Relaxed point defects in TiNbN2 (P4/mmm)

Each is one defect in a periodic cell, named by the atoms that it adds and removes. Nearby atoms may have rearranged, and its site needn't be the most stable one. Unless it was free, the lattice is the bulk crystal's, which may come from another functional.

Cl in place of one N atom (ClN35Nb18Ti18), relaxed in r2SCAN:
72
Lattice="-3.0655 -3.0655 8.6472 6.1311 -6.1311 4.3236 3.0655 9.1966 0" pbc="T T T"
N -0.026 0.04 2.109
N 3.097 -0.019 2.067
Nb 4.599 4.52 2.119
Nb 1.47 4.632 2.14
Nb 1.506 -1.479 2.163
Nb 4.566 1.555 2.187
N 2.984 3.052 2.155
N 3.109 6.092 2.181
N 6.106 6.118 2.184
Nb 1.592 1.433 2.481
N 1.56 7.635 4.175
N 4.607 -4.611 4.313
Ti 3.073 -3.037 4.322
N 1.524 -1.529 4.331
N 4.506 -1.429 4.323
Ti 0 0 4.324
Ti 3.052 0.018 4.297
Ti 6.119 0.003 4.277
N 7.566 1.445 4.337
N 4.583 1.538 4.342
Ti 8.989 2.849 4.269
Ti 3.072 3.084 4.309
Ti 6.101 3.053 4.305
N 1.533 4.598 4.324
N 4.605 4.588 4.314
Ti 5.905 -2.859 4.419
Ti 3.108 6.098 4.364
N 1.505 1.561 4.472
Nb -1.592 -1.433 6.167
Nb 1.495 -4.526 6.489
Nb 4.626 -4.521 6.478
N 3.066 -3.066 6.485
N 6.241 -3.134 6.478
N -0.11 -2.997 6.493
Nb 1.505 -1.611 6.493
Nb 4.636 -1.605 6.482
N 0.026 -0.04 6.538
N 3.051 -0.023 6.505
N 6.086 0.019 6.481
Nb 4.598 1.533 6.485
Nb 7.701 1.494 6.473
Nb 1.496 1.572 6.498
N 3.11 3.047 6.49
N -0.044 3.105 6.466
N 6.146 3.089 6.466
Nb 1.596 4.565 6.507
N 1.625 -4.702 8.648
N 4.607 -4.602 8.64
Ti 0.226 -3.272 8.552
Ti 3.058 -3.094 8.648
Ti 6.088 -3.032 8.607
Cl -1.533 -1.533 8.647
N -1.539 1.506 8.639
N 4.614 1.528 8.629
N 1.631 1.621 8.633
Ti 0 3.066 8.647
Ti 3.079 -6.149 8.673
N 1.524 -1.52 8.658
N 4.591 -1.522 8.657
Ti 3.096 0.013 8.666
Ti 6.124 -0.018 8.661
Ti 0.208 0.217 8.701
Ti 3.078 3.062 8.694
N 1.539 4.625 8.655
Nb 4.625 -4.652 10.808
Nb 1.533 -4.598 10.809
N 3.09 -3.053 10.787
N 3.066 0 10.809
N 6.213 0.014 10.816
Nb 4.631 1.51 10.784
N 3.034 -6.112 10.903
Nb 4.597 -1.455 10.852
